Relaxed structures: Pd(111) on MgO(110) (rock salt structure)

The metal film is strained to fit the substrate, and the learned potential PET-MAD placed it. DFT then relaxed the substrate's upper half and the film's two nearest planes, with the rest of the film rigid.

The strained film alone (52 Pd atoms), relaxed in r2SCAN+rVV10:
52
Lattice="-5.9329 4.1952 0 -8.8994 -8.3904 0 0 0 27.2728" pbc="T T F"
Pd -8.568 -6.734 15.02
Pd -12.911 -4.803 15.032
Pd -10.171 -4.475 15.03
Pd -7.433 -4.155 15.028
Pd -4.69 -3.83 15.027
Pd -11.762 -2.215 15.016
Pd -9.026 -1.891 15.018
Pd -6.293 -1.575 15.022
Pd -3.555 -1.265 15.024
Pd -7.88 0.701 15.031
Pd -5.14 1.003 15.033
Pd -2.41 1.339 15.026
Pd -6.752 3.261 15.039
Pd -8.689 -5.163 17.247
Pd -5.953 -4.835 17.248
Pd -9.147 -0.312 17.249
Pd -11.423 -5.484 17.252
Pd -13.02 -3.22 17.251
Pd -10.285 -2.897 17.251
Pd -7.554 -2.576 17.251
Pd -4.819 -2.252 17.251
Pd -2.076 -1.921 17.257
Pd -6.409 0.009 17.25
Pd -3.669 0.326 17.252
Pd -0.928 0.655 17.253
Pd -5.262 2.588 17.264
Pd -9.959 -6.155 19.452
Pd -7.221 -5.832 19.452
Pd -14.295 -4.219 19.452
Pd -11.557 -3.896 19.452
Pd -8.818 -3.573 19.452
Pd -6.08 -3.251 19.452
Pd -3.342 -2.928 19.452
Pd -10.416 -1.314 19.452
Pd -7.677 -0.992 19.452
Pd -4.939 -0.669 19.452
Pd -2.201 -0.346 19.452
Pd -6.536 1.59 19.452
Pd -3.798 1.913 19.452
Pd -8.514 -6.801 21.698
Pd -12.85 -4.864 21.698
Pd -10.111 -4.542 21.698
Pd -7.373 -4.219 21.698
Pd -4.635 -3.896 21.698
Pd -11.709 -2.283 21.698
Pd -8.971 -1.96 21.698
Pd -6.232 -1.637 21.698
Pd -3.494 -1.314 21.698
Pd -7.83 0.622 21.698
Pd -5.091 0.945 21.698
Pd -2.353 1.267 21.698
Pd -6.689 3.204 21.698

The substrate's slab alone (42 Mg and 42 O atoms), relaxed in r2SCAN+rVV10:
84
Lattice="-5.9329 4.1952 0 -8.8994 -8.3904 0 0 0 27.2728" pbc="T T F"
O -8.902 -6.29 5.5
O -11.869 -2.095 5.5
O -8.902 -2.095 5.5
O -5.936 -2.095 5.5
O -2.969 -2.095 5.5
O -5.936 2.1 5.5
O -2.969 2.1 5.5
Mg -11.868 -4.196 5.569
Mg -8.902 -4.196 5.569
Mg -5.935 -4.196 5.569
Mg -8.902 0 5.569
Mg -5.935 0 5.569
Mg -2.969 0 5.569
Mg -0.003 0 5.569
Mg -10.384 -6.293 6.87
Mg -7.417 -6.293 6.87
O -13.351 -4.195 6.916
O -10.384 -4.195 6.916
O -7.418 -4.195 6.916
O -4.452 -4.195 6.916
Mg -10.384 -2.098 6.87
Mg -7.417 -2.098 6.87
Mg -4.451 -2.098 6.87
O -7.418 0 6.916
O -4.452 0 6.916
O -1.485 0 6.916
Mg -7.417 2.097 6.87
Mg -4.451 2.097 6.87
O -8.899 -6.293 8.44
Mg -11.866 -4.195 8.44
Mg -8.899 -4.195 8.44
Mg -5.933 -4.195 8.44
O -11.866 -2.098 8.44
O -8.899 -2.098 8.44
O -5.933 -2.098 8.44
O -2.966 -2.098 8.44
Mg -8.899 0 8.44
Mg -5.933 0 8.44
Mg -2.966 0 8.44
Mg 0 0 8.44
O -5.933 2.098 8.44
O -2.966 2.098 8.44
Mg -10.384 -6.293 9.87
Mg -7.417 -6.293 9.87
O -13.35 -4.195 9.888
O -10.384 -4.195 9.888
O -7.417 -4.195 9.888
O -4.451 -4.195 9.888
Mg -10.384 -2.098 9.87
Mg -7.417 -2.098 9.87
Mg -4.451 -2.098 9.87
O -7.417 0 9.888
O -4.451 0 9.888
O -1.484 0 9.888
Mg -7.417 2.098 9.87
Mg -4.451 2.098 9.87
O -8.901 -6.293 11.402
O -11.868 -2.098 11.402
O -8.901 -2.098 11.402
O -5.935 -2.098 11.402
O -2.968 -2.098 11.402
O -5.935 2.097 11.402
O -2.968 2.097 11.402
Mg -11.868 -4.195 11.456
Mg -8.901 -4.195 11.456
Mg -5.935 -4.195 11.456
Mg -8.901 0 11.456
Mg -5.935 0 11.456
Mg -2.968 0 11.456
Mg -0.002 0 11.456
Mg -10.385 -6.293 12.739
Mg -7.418 -6.293 12.739
Mg -10.385 -2.098 12.739
Mg -7.418 -2.098 12.739
Mg -4.452 -2.098 12.739
Mg -7.418 2.098 12.739
Mg -4.452 2.098 12.739
O -13.351 -4.195 12.82
O -10.385 -4.195 12.82
O -7.418 -4.195 12.82
O -4.452 -4.195 12.82
O -7.418 0 12.82
O -4.452 0 12.82
O -1.485 0 12.82

The strained film alone (52 Pd atoms), relaxed in r2SCAN+rVV10:
52
Lattice="-5.9329 4.1952 0 -8.8994 -8.3904 0 0 0 27.2728" pbc="T T F"
Pd -10.794 -6.719 15.11
Pd -8.056 -6.396 15.11
Pd -12.392 -4.46 15.11
Pd -9.653 -4.138 15.11
Pd -6.915 -3.815 15.11
Pd -4.177 -3.492 15.11
Pd -11.251 -1.879 15.11
Pd -8.512 -1.556 15.11
Pd -5.774 -1.233 15.11
Pd -3.036 -0.91 15.11
Pd -7.371 1.026 15.11
Pd -4.633 1.349 15.11
Pd -6.23 3.608 15.11
Pd -9.34 -7.371 17.356
Pd -10.938 -5.112 17.356
Pd -8.199 -4.789 17.356
Pd -5.461 -4.467 17.356
Pd -12.535 -2.853 17.356
Pd -9.797 -2.531 17.356
Pd -7.059 -2.208 17.356
Pd -4.32 -1.885 17.356
Pd -8.656 0.051 17.356
Pd -5.918 0.374 17.356
Pd -3.179 0.697 17.356
Pd -7.515 2.633 17.356
Pd -4.777 2.956 17.356
Pd -9.483 -5.763 19.565
Pd -6.745 -5.44 19.565
Pd -13.819 -3.826 19.565
Pd -11.081 -3.504 19.565
Pd -8.343 -3.181 19.565
Pd -5.604 -2.858 19.565
Pd -2.866 -2.535 19.565
Pd -9.94 -0.922 19.565
Pd -7.202 -0.599 19.565
Pd -4.463 -0.276 19.565
Pd -1.725 0.046 19.565
Pd -6.061 1.983 19.565
Pd -3.322 2.305 19.565
Pd -10.777 -6.731 21.812
Pd -8.038 -6.408 21.812
Pd -12.374 -4.472 21.812
Pd -9.636 -4.149 21.812
Pd -6.897 -3.826 21.812
Pd -4.159 -3.504 21.812
Pd -11.233 -1.89 21.812
Pd -8.495 -1.567 21.812
Pd -5.756 -1.245 21.812
Pd -3.018 -0.922 21.812
Pd -7.354 1.014 21.812
Pd -4.615 1.337 21.812
Pd -6.213 3.596 21.812
